Relaxed structures from a DFT study of the reaction Ru(dmbd)(CO)3 → C9H9O3Ru* + H* (dissociative adsorption; dmbd = 2,3-dimethylbutadiene) on bare Pt(111)

They can include metastable forms and reference structures, such as a clean host or a free molecule. Learned potentials proposed many of the starting structures, and made any amorphous part.

A slab (C9H10O3Pt64Ru), relaxed in r2SCAN+rVV10 with the first 32 atoms held:
87
Lattice="11.1024 0 0 -5.5512 9.615 0 0 0 27.5" pbc="T T F"
Pt 0 1.603 6
Pt 2.776 1.603 6
Pt 5.551 1.603 6
Pt 8.327 1.603 6
Pt -1.388 4.006 6
Pt 1.388 4.006 6
Pt 4.163 4.006 6
Pt 6.939 4.006 6
Pt -2.776 6.41 6
Pt 0 6.41 6
Pt 2.776 6.41 6
Pt 5.551 6.41 6
Pt -4.163 8.814 6
Pt -1.388 8.814 6
Pt 1.388 8.814 6
Pt 4.163 8.814 6
Pt 1.388 0.801 8.266
Pt 4.163 0.801 8.266
Pt 6.939 0.801 8.266
Pt 9.715 0.801 8.266
Pt 0 3.205 8.266
Pt 2.776 3.205 8.266
Pt 5.551 3.205 8.266
Pt 8.327 3.205 8.266
Pt -1.388 5.609 8.266
Pt 1.388 5.609 8.266
Pt 4.163 5.609 8.266
Pt 6.939 5.609 8.266
Pt -2.776 8.012 8.266
Pt 0 8.012 8.266
Pt 2.776 8.012 8.266
Pt 5.551 8.012 8.266
Pt 2.772 0.046 10.539
Pt 5.534 0.038 10.509
Pt 8.309 0.006 10.49
Pt 11.095 0.008 10.497
Pt 6.912 2.423 10.537
Pt 9.71 2.409 10.493
Pt -0.019 4.808 10.485
Pt 2.782 4.811 10.521
Pt 8.276 4.796 10.536
Pt -1.417 7.218 10.492
Pt 1.356 7.223 10.483
Pt 4.162 7.211 10.494
Pt 6.933 7.213 10.488
Pt 1.413 2.399 10.566
Pt 4.143 2.431 10.599
Pt 5.541 4.777 10.609
Pt 2.686 6.516 12.734
Pt -0.049 1.612 12.788
Pt 5.547 1.597 12.848
Pt 8.306 1.589 12.755
Pt -1.421 4.018 12.773
Pt 1.283 4.04 12.775
Pt -2.81 6.406 12.797
Pt -0.054 6.419 12.788
Pt 5.551 6.468 12.776
Pt -4.209 8.792 12.76
Pt -1.393 8.77 12.765
Pt 1.345 8.84 12.789
Pt 4.131 8.843 12.78
Pt 4.082 4.15 12.934
Pt 2.732 1.554 13.021
Pt 6.942 3.972 13.051
C 3.765 4.612 14.791
C 3.036 0.93 14.873
H 7.756 2.535 15.083
C 7.34 3.544 15.066
Ru 4.291 2.577 15.151
H 8.135 4.271 15.264
H 6.371 1.003 15.493
O 3.419 5.513 15.454
O 2.608 0.085 15.562
H 6.303 5.846 15.783
C 6.273 3.724 16.062
C 5.679 1.329 16.264
C 3.052 2.85 16.496
C 6.168 5.126 16.594
C 5.765 2.632 16.83
H 5.269 0.535 16.877
H 5.227 5.344 17.092
O 2.236 3 17.287
H 6.98 5.286 17.312
C 5.333 2.839 18.256
H 4.812 3.779 18.424
H 4.7 2.021 18.597
H 6.233 2.848 18.878

A slab (C9H10O3Pt64Ru), relaxed in r2SCAN+rVV10 with the first 32 atoms held:
87
Lattice="11.1024 0 0 -5.5512 9.615 0 0 0 27.5" pbc="T T F"
Pt 0 1.603 6
Pt 2.776 1.603 6
Pt 5.551 1.603 6
Pt 8.327 1.603 6
Pt -1.388 4.006 6
Pt 1.388 4.006 6
Pt 4.163 4.006 6
Pt 6.939 4.006 6
Pt -2.776 6.41 6
Pt 0 6.41 6
Pt 2.776 6.41 6
Pt 5.551 6.41 6
Pt -4.163 8.814 6
Pt -1.388 8.814 6
Pt 1.388 8.814 6
Pt 4.163 8.814 6
Pt 1.388 0.801 8.266
Pt 4.163 0.801 8.266
Pt 6.939 0.801 8.266
Pt 9.715 0.801 8.266
Pt 0 3.205 8.266
Pt 2.776 3.205 8.266
Pt 5.551 3.205 8.266
Pt 8.327 3.205 8.266
Pt -1.388 5.609 8.266
Pt 1.388 5.609 8.266
Pt 4.163 5.609 8.266
Pt 6.939 5.609 8.266
Pt -2.776 8.012 8.266
Pt 0 8.012 8.266
Pt 2.776 8.012 8.266
Pt 5.551 8.012 8.266
Pt 8.324 0.012 10.483
Pt -1.389 2.409 10.492
Pt 1.392 2.403 10.5
Pt 4.156 2.402 10.5
Pt 6.937 2.409 10.494
Pt -0.003 4.815 10.495
Pt 2.775 4.809 10.502
Pt 5.552 4.813 10.494
Pt -2.778 4.852 10.524
Pt 1.383 7.216 10.502
Pt 4.166 7.216 10.501
Pt -5.508 9.605 10.537
Pt -0.047 9.603 10.539
Pt -4.154 7.231 10.558
Pt -1.399 7.23 10.561
Pt -2.776 9.592 10.594
Pt 2.772 1.635 12.783
Pt 8.32 1.627 12.788
Pt -0.022 1.655 12.773
Pt 5.564 1.652 12.772
Pt -1.384 4.013 12.768
Pt 1.392 4.019 12.791
Pt 4.155 4.018 12.79
Pt 6.931 4.012 12.781
Pt 0.013 6.388 12.787
Pt 2.772 6.407 12.786
Pt 5.535 6.386 12.776
Pt 1.426 8.829 12.755
Pt 4.113 8.833 12.752
Pt -2.777 6.383 12.89
Pt -4.24 8.838 12.978
Pt -1.328 8.828 12.988
C -4.721 8.729 14.871
C -0.873 8.784 14.882
H 7.926 4.1 15.28
H -1.421 4.39 15.262
H 6.051 5.192 15.36
Ru -2.796 8.091 15.433
O 5.385 8.95 15.457
O 0.085 9.08 15.494
C -2.337 4.498 15.852
H -0.478 6.469 16.121
C 2.846 0.155 16.262
C 6.011 5.725 16.313
C -2.531 5.899 16.313
H 5.174 6.423 16.285
C 7.29 6.435 16.624
C -1.424 6.769 16.561
H -2.217 3.873 16.746
O 2.857 1.137 16.851
H 5.805 4.989 17.098
C -3.794 7.684 17.322
H -1.315 7.281 17.512
H 6.358 8.183 17.469
H -3.077 7.835 18.121

A slab (C9H10O3Pt64Ru), relaxed in r2SCAN+rVV10 with the first 32 atoms held:
87
Lattice="11.1024 0 0 -5.5512 9.615 0 0 0 27.5" pbc="T T F"
Pt 0 1.603 6
Pt 2.776 1.603 6
Pt 5.551 1.603 6
Pt 8.327 1.603 6
Pt -1.388 4.006 6
Pt 1.388 4.006 6
Pt 4.163 4.006 6
Pt 6.939 4.006 6
Pt -2.776 6.41 6
Pt 0 6.41 6
Pt 2.776 6.41 6
Pt 5.551 6.41 6
Pt -4.163 8.814 6
Pt -1.388 8.814 6
Pt 1.388 8.814 6
Pt 4.163 8.814 6
Pt 1.388 0.801 8.266
Pt 4.163 0.801 8.266
Pt 6.939 0.801 8.266
Pt 9.715 0.801 8.266
Pt 0 3.205 8.266
Pt 2.776 3.205 8.266
Pt 5.551 3.205 8.266
Pt 8.327 3.205 8.266
Pt -1.388 5.609 8.266
Pt 1.388 5.609 8.266
Pt 4.163 5.609 8.266
Pt 6.939 5.609 8.266
Pt -2.776 8.012 8.266
Pt 0 8.012 8.266
Pt 2.776 8.012 8.266
Pt 5.551 8.012 8.266
Pt 1.392 2.403 10.492
Pt 4.203 2.384 10.524
Pt 9.684 2.371 10.538
Pt -2.772 4.803 10.501
Pt 0.011 4.804 10.483
Pt 2.781 4.807 10.494
Pt 5.555 4.804 10.494
Pt -4.162 7.211 10.501
Pt -1.381 7.213 10.502
Pt 4.165 7.218 10.5
Pt 1.401 7.258 10.54
Pt -2.767 9.613 10.495
Pt 5.549 9.612 10.5
Pt 5.573 0.001 10.561
Pt 8.307 0.012 10.594
Pt 6.951 2.385 10.557
Pt 0.055 1.595 12.774
Pt 2.78 1.597 12.767
Pt -1.345 4.041 12.753
Pt 1.413 4 12.788
Pt 4.173 4.01 12.782
Pt 6.926 4.032 12.774
Pt -2.775 6.414 12.786
Pt -0.006 6.371 12.756
Pt 2.813 6.375 12.772
Pt 5.566 6.411 12.79
Pt -4.154 8.804 12.79
Pt -1.412 8.813 12.788
Pt 4.193 8.801 12.784
Pt 5.529 1.616 12.891
Pt 8.385 1.656 12.98
Pt 1.371 8.757 12.989
C 8.515 2.143 14.872
C 1.134 8.383 14.887
H 3.118 1.34 15.26
H 3.684 3.028 15.284
Ru 7.017 0.784 15.439
O 9.196 2.911 15.45
H 5.521 4.162 15.354
O 0.934 7.401 15.5
C 3.64 2.099 15.852
H 7.053 4.338 16.227
H -1.065 9.148 16.154
C 4.967 1.612 16.318
C 6.038 3.945 16.292
C 2.879 9.502 16.283
C 5.204 0.227 16.582
C 6.05 2.486 16.615
H 3.027 2.281 16.745
O 3.723 9.016 16.886
H 5.522 4.489 17.091
C 7.141 1.88 17.315
H 8.034 2.478 17.453
H 0.055 9.513 17.535
H 6.935 1.186 18.122

A slab (C9H10O3Pt64Ru), relaxed in r2SCAN+rVV10 with the first 32 atoms held:
87
Lattice="11.1024 0 0 -5.5512 9.615 0 0 0 27.5" pbc="T T F"
Pt 0 1.602 6
Pt 2.776 1.602 6
Pt 5.551 1.602 6
Pt 8.327 1.602 6
Pt -1.388 4.006 6
Pt 1.388 4.006 6
Pt 4.163 4.006 6
Pt 6.939 4.006 6
Pt -2.776 6.41 6
Pt 0 6.41 6
Pt 2.776 6.41 6
Pt 5.551 6.41 6
Pt -4.163 8.814 6
Pt -1.388 8.814 6
Pt 1.388 8.814 6
Pt 4.163 8.814 6
Pt 1.388 0.801 8.266
Pt 4.163 0.801 8.266
Pt 6.939 0.801 8.266
Pt 9.715 0.801 8.266
Pt 0 3.205 8.266
Pt 2.776 3.205 8.266
Pt 5.551 3.205 8.266
Pt 8.327 3.205 8.266
Pt -1.388 5.609 8.266
Pt 1.388 5.609 8.266
Pt 4.163 5.609 8.266
Pt 6.939 5.609 8.266
Pt -2.776 8.012 8.266
Pt 0 8.012 8.266
Pt 2.776 8.012 8.266
Pt 5.551 8.012 8.266
Pt 2.774 0.001 10.504
Pt 5.553 0.002 10.502
Pt -1.387 2.401 10.51
Pt 1.391 2.396 10.504
Pt 4.165 2.4 10.512
Pt 6.94 2.395 10.506
Pt 0.004 4.8 10.509
Pt 2.782 4.803 10.505
Pt 5.549 4.802 10.503
Pt 8.326 4.802 10.51
Pt -4.16 7.208 10.505
Pt -1.386 7.212 10.507
Pt 1.389 7.208 10.505
Pt 4.164 7.231 10.543
Pt 2.794 9.606 10.54
Pt 5.537 9.602 10.546
Pt 0.016 1.617 12.781
Pt 2.782 1.597 12.8
Pt 5.55 1.599 12.801
Pt 8.32 1.614 12.789
Pt -1.386 4.001 12.797
Pt 1.39 3.995 12.798
Pt 4.168 3.988 12.805
Pt 6.944 3.994 12.798
Pt -2.768 6.399 12.792
Pt -0.005 6.397 12.785
Pt 2.771 6.372 12.772
Pt 5.565 6.376 12.768
Pt -4.135 8.808 12.781
Pt -1.385 8.807 12.795
Pt 1.368 8.817 12.768
Pt 4.173 8.802 12.96
H 1.863 7.936 14.919
C 4.321 8.932 15.067
H 3.312 9.431 15.169
H 10.676 0.027 15.255
H 6.208 6.426 15.351
H 3.814 4.763 15.725
C 2.085 7.321 15.797
C 4.512 7.659 15.779
H -4.483 8.032 15.941
C 3.397 6.801 16.014
H 1.246 6.717 16.124
C 5.915 7.209 16.064
C 3.586 5.426 16.572
H 2.671 5.06 17.037
H 6.018 6.796 17.067
Ru 3.099 8.73 17.14
C 7.138 0.315 17.263
O 6.225 0.993 17.323
H 4.41 5.353 17.279
C 9.993 0.201 18.007
O -0.297 0.83 18.503
C 2.687 7.834 18.719
O 2.439 7.263 19.68

A slab (C9H10O3Pt64Ru), relaxed in r2SCAN+rVV10 with the first 32 atoms held:
87
Lattice="11.1024 0 0 -5.5512 9.615 0 0 0 27.5" pbc="T T F"
Pt 0 1.603 6
Pt 2.776 1.603 6
Pt 5.551 1.603 6
Pt 8.327 1.603 6
Pt -1.388 4.006 6
Pt 1.388 4.006 6
Pt 4.163 4.006 6
Pt 6.939 4.006 6
Pt -2.776 6.41 6
Pt 0 6.41 6
Pt 2.776 6.41 6
Pt 5.551 6.41 6
Pt -4.163 8.814 6
Pt -1.388 8.814 6
Pt 1.388 8.814 6
Pt 4.163 8.814 6
Pt 1.388 0.801 8.266
Pt 4.163 0.801 8.266
Pt 6.939 0.801 8.266
Pt 9.715 0.801 8.266
Pt 0 3.205 8.266
Pt 2.776 3.205 8.266
Pt 5.551 3.205 8.266
Pt 8.327 3.205 8.266
Pt -1.388 5.609 8.266
Pt 1.388 5.609 8.266
Pt 4.163 5.609 8.266
Pt 6.939 5.609 8.266
Pt -2.776 8.012 8.266
Pt 0 8.012 8.266
Pt 2.776 8.012 8.266
Pt 5.551 8.012 8.266
Pt 5.534 0.04 10.508
Pt 8.318 0.013 10.481
Pt 1.381 2.406 10.49
Pt 4.171 2.416 10.51
Pt 9.703 2.402 10.487
Pt -0.009 4.814 10.48
Pt 2.8 4.798 10.507
Pt 8.294 4.823 10.537
Pt -1.42 7.211 10.498
Pt 1.381 7.229 10.482
Pt 4.178 7.199 10.518
Pt -2.81 9.594 10.531
Pt 6.919 2.451 10.553
Pt 5.579 4.832 10.638
Pt 6.909 7.22 10.583
Pt -5.531 9.598 10.552
Pt 2.74 1.619 12.749
Pt -1.386 4.023 12.748
Pt 2.673 6.42 12.731
Pt -0.029 1.631 12.78
Pt 8.312 1.614 12.773
Pt 1.339 4.017 12.766
Pt -2.794 6.428 12.838
Pt -0.033 6.432 12.754
Pt -1.364 8.818 12.769
Pt 1.359 8.852 12.782
Pt 4.099 8.876 12.754
Pt 5.541 1.598 12.876
Pt 4.097 3.987 12.851
Pt 5.446 6.4 12.971
Pt -4.143 8.858 13.021
Pt 7.022 4.031 13.088
H 4.801 2.797 13.904
C 4.715 6.699 14.774
C -3.697 9.031 14.94
H 8.509 3.415 15.148
C 7.496 3.821 15.125
H -1.105 4.988 15.07
O 3.635 6.565 15.235
H 6.79 3.053 15.445
Ru 6.595 7.151 15.447
H -0.788 6.678 15.487
O 2.363 0.278 15.553
C -1.24 5.748 15.843
C 7.377 5.021 15.974
C -2.662 5.946 16.244
H 5.272 4.756 16.301
C 6.132 5.345 16.602
C 5.602 8.244 16.593
H -0.677 5.435 16.73
C -3.015 7.078 17.045
H -2.284 7.879 17.096
O 5.023 8.874 17.352
H 6.118 5.633 17.646
H -3.574 6.943 17.964

A slab (C9H10O3Pt64Ru), relaxed in r2SCAN+rVV10 with the first 32 atoms held:
87
Lattice="11.1024 0 0 -5.5512 9.615 0 0 0 27.5" pbc="T T F"
Pt 0 1.603 6
Pt 2.776 1.603 6
Pt 5.551 1.603 6
Pt 8.327 1.603 6
Pt -1.388 4.006 6
Pt 1.388 4.006 6
Pt 4.163 4.006 6
Pt 6.939 4.006 6
Pt -2.776 6.41 6
Pt 0 6.41 6
Pt 2.776 6.41 6
Pt 5.551 6.41 6
Pt -4.163 8.814 6
Pt -1.388 8.814 6
Pt 1.388 8.814 6
Pt 4.163 8.814 6
Pt 1.388 0.801 8.266
Pt 4.163 0.801 8.266
Pt 6.939 0.801 8.266
Pt 9.715 0.801 8.266
Pt 0 3.205 8.266
Pt 2.776 3.205 8.266
Pt 5.551 3.205 8.266
Pt 8.327 3.205 8.266
Pt -1.388 5.609 8.266
Pt 1.388 5.609 8.266
Pt 4.163 5.609 8.266
Pt 6.939 5.609 8.266
Pt -2.776 8.012 8.266
Pt 0 8.012 8.266
Pt 2.776 8.012 8.266
Pt 5.551 8.012 8.266
Pt 5.554 0.019 10.517
Pt 8.323 0.026 10.507
Pt 1.423 2.384 10.531
Pt 9.7 2.404 10.51
Pt -0.027 4.772 10.508
Pt 2.792 4.78 10.498
Pt 5.554 4.772 10.536
Pt -4.157 7.202 10.487
Pt -1.395 7.197 10.481
Pt 1.376 7.197 10.482
Pt 4.162 7.201 10.48
Pt 5.552 9.608 10.49
Pt 2.78 0.026 10.552
Pt 4.171 2.373 10.583
Pt 6.903 2.416 10.638
Pt 8.295 4.767 10.553
Pt 0.003 1.564 12.75
Pt 5.534 6.404 12.748
Pt 1.43 8.72 12.731
Pt 1.372 4.025 12.769
Pt 4.156 3.981 12.837
Pt -2.779 6.391 12.773
Pt -0.02 6.366 12.782
Pt 2.773 6.371 12.754
Pt -1.411 8.727 12.754
Pt -4.175 8.774 12.78
Pt 4.178 8.767 12.767
Pt 8.376 1.556 12.851
Pt -1.379 4 12.876
Pt 5.612 1.516 12.971
Pt 2.726 1.598 13.023
Pt 6.874 4.065 13.087
H 9.055 2.759 13.904
C 5.72 0.729 14.772
C 2.355 1.9 14.942
C 6.813 4.583 15.124
H 6.647 5.662 15.145
H 4.535 6.146 15.069
O 0.828 9.474 15.227
Ru 4.389 2.126 15.45
H 7.832 4.366 15.445
H 2.92 5.569 15.507
O 1.354 1.913 15.554
C 3.955 5.65 15.85
C 5.839 3.872 15.974
H 7.13 2.186 16.288
C 4.506 4.324 16.25
C 3.938 0.715 16.59
C 6.19 2.632 16.596
H 3.951 6.297 16.735
C 3.711 3.447 17.056
H 2.651 3.674 17.114
O -1.87 9.511 17.345
H 5.955 2.471 17.641
H 4.116 3.031 17.972

A slab (C9H10O3Pt64Ru), relaxed in r2SCAN+rVV10 with the first 32 atoms held:
87
Lattice="11.1024 0 0 -5.5512 9.615 0 0 0 27.5" pbc="T T F"
Pt 0 1.603 6
Pt 2.776 1.603 6
Pt 5.551 1.603 6
Pt 8.327 1.603 6
Pt -1.388 4.006 6
Pt 1.388 4.006 6
Pt 4.163 4.006 6
Pt 6.939 4.006 6
Pt -2.776 6.41 6
Pt 0 6.41 6
Pt 2.776 6.41 6
Pt 5.551 6.41 6
Pt -4.163 8.814 6
Pt -1.388 8.814 6
Pt 1.388 8.814 6
Pt 4.163 8.814 6
Pt 1.388 0.801 8.266
Pt 4.163 0.801 8.266
Pt 6.939 0.801 8.266
Pt 9.715 0.801 8.266
Pt 0 3.205 8.266
Pt 2.776 3.205 8.266
Pt 5.551 3.205 8.266
Pt 8.327 3.205 8.266
Pt -1.388 5.609 8.266
Pt 1.388 5.609 8.266
Pt 4.163 5.609 8.266
Pt 6.939 5.609 8.266
Pt -2.776 8.012 8.266
Pt 0 8.012 8.266
Pt 2.776 8.012 8.266
Pt 5.551 8.012 8.266
Pt 1.35 2.372 10.536
Pt 4.154 2.401 10.49
Pt 6.957 2.407 10.544
Pt 0.002 4.804 10.48
Pt 2.8 4.804 10.48
Pt -1.397 7.196 10.496
Pt 1.399 7.204 10.491
Pt 6.933 7.209 10.507
Pt -2.792 9.603 10.5
Pt -0.001 9.61 10.482
Pt 2.791 9.612 10.534
Pt 11.073 0.008 10.599
Pt 9.719 2.389 10.552
Pt 5.577 4.79 10.555
Pt 8.3 4.785 10.555
Pt 4.185 7.247 10.551
Pt 1.433 4.038 12.745
Pt 8.268 1.548 12.832
Pt 2.8 1.58 12.772
Pt 5.499 1.557 12.753
Pt 4.157 3.987 12.802
Pt -1.312 4.085 12.769
Pt -2.776 6.422 12.795
Pt 0.008 6.427 12.778
Pt 2.779 6.366 12.77
Pt 5.572 6.365 12.81
Pt -4.161 8.78 12.797
Pt -1.401 8.789 12.781
Pt 1.351 8.79 12.76
Pt 0.052 1.623 12.977
Pt 4.132 8.741 13.027
Pt 6.881 3.962 13.081
H 8.514 3.197 13.526
C 0.188 2.063 14.871
C 3.617 8.606 14.933
H 5.578 1.212 15.033
C 6.821 3.69 15.178
Ru 9.508 1.036 15.348
H 5.78 3.43 15.372
O 0.967 2.65 15.524
H 7.039 4.704 15.516
O 3.265 7.695 15.586
H -1.585 3.945 15.658
C 7.746 2.737 15.829
H 0.597 9.331 15.791
C 6.049 0.794 15.933
C 7.365 1.421 16.246
C 9.105 3.072 16.162
C 10.723 0.337 16.574
H 5.365 0.956 16.774
C 8.271 0.743 17.121
H -1.674 2.99 17.195
H 2.484 9.325 17.358
O -5.228 9.49 17.351
H 8.732 1.291 17.934

A slab (C9H10O3Pt64Ru), relaxed in r2SCAN+rVV10 with the first 32 atoms held:
87
Lattice="11.1024 0 0 -5.5512 9.615 0 0 0 27.5" pbc="T T F"
Pt 0 1.602 6
Pt 2.776 1.602 6
Pt 5.551 1.602 6
Pt 8.327 1.602 6
Pt -1.388 4.006 6
Pt 1.388 4.006 6
Pt 4.163 4.006 6
Pt 6.939 4.006 6
Pt -2.776 6.41 6
Pt 0 6.41 6
Pt 2.776 6.41 6
Pt 5.551 6.41 6
Pt -4.163 8.814 6
Pt -1.388 8.814 6
Pt 1.388 8.814 6
Pt 4.163 8.814 6
Pt 1.388 0.801 8.266
Pt 4.163 0.801 8.266
Pt 6.939 0.801 8.266
Pt 9.715 0.801 8.266
Pt 0 3.205 8.266
Pt 2.776 3.205 8.266
Pt 5.551 3.205 8.266
Pt 8.327 3.205 8.266
Pt -1.388 5.609 8.266
Pt 1.388 5.609 8.266
Pt 4.163 5.609 8.266
Pt 6.939 5.609 8.266
Pt -2.776 8.012 8.266
Pt 0 8.012 8.266
Pt 2.776 8.012 8.266
Pt 5.551 8.012 8.266
Pt 5.551 0 10.501
Pt 8.314 0.004 10.512
Pt 1.383 2.409 10.486
Pt 4.166 2.429 10.54
Pt 9.69 2.398 10.502
Pt -0.016 4.811 10.479
Pt 8.286 4.79 10.521
Pt -1.392 7.2 10.483
Pt 4.15 7.184 10.543
Pt 6.894 7.178 10.508
Pt -2.779 9.603 10.48
Pt 5.539 9.607 10.483
Pt 6.925 2.425 10.571
Pt 2.793 4.821 10.565
Pt 5.539 4.774 10.625
Pt 1.423 7.191 10.557
Pt 2.726 1.507 12.733
Pt 1.319 4.01 12.74
Pt -0.025 1.594 12.77
Pt 5.521 1.566 12.821
Pt 8.35 1.624 12.828
Pt -1.394 4.005 12.767
Pt -2.77 6.413 12.753
Pt -0.039 6.402 12.788
Pt -4.188 8.796 12.758
Pt -1.42 8.771 12.782
Pt 1.353 8.792 12.806
Pt 4.191 8.824 12.768
Pt 5.554 6.4 12.86
Pt 4.113 3.906 12.959
Pt 2.749 6.462 13.021
Pt 6.962 4.057 13.064
H 6.939 0.816 13.701
C 3.492 3.448 14.763
C 2.848 6.924 14.937
H -3.321 6.986 15.044
C 7.375 4.255 15.111
O 3.053 2.462 15.245
H 8.284 4.858 15.157
H 7.601 3.231 15.412
Ru 4.104 5.297 15.417
H -4.554 8.189 15.452
O 2.354 7.778 15.574
C -4.036 7.296 15.812
C 6.311 4.823 15.962
C 6.113 6.224 16.209
H 5.404 2.913 16.338
C 5.376 3.962 16.614
C 2.688 5.004 16.605
H -3.469 7.589 16.704
C 4.965 6.562 16.992
H 4.69 7.612 17.016
O 1.871 4.828 17.385
H 5.12 4.135 17.653
H 4.763 6.04 17.921
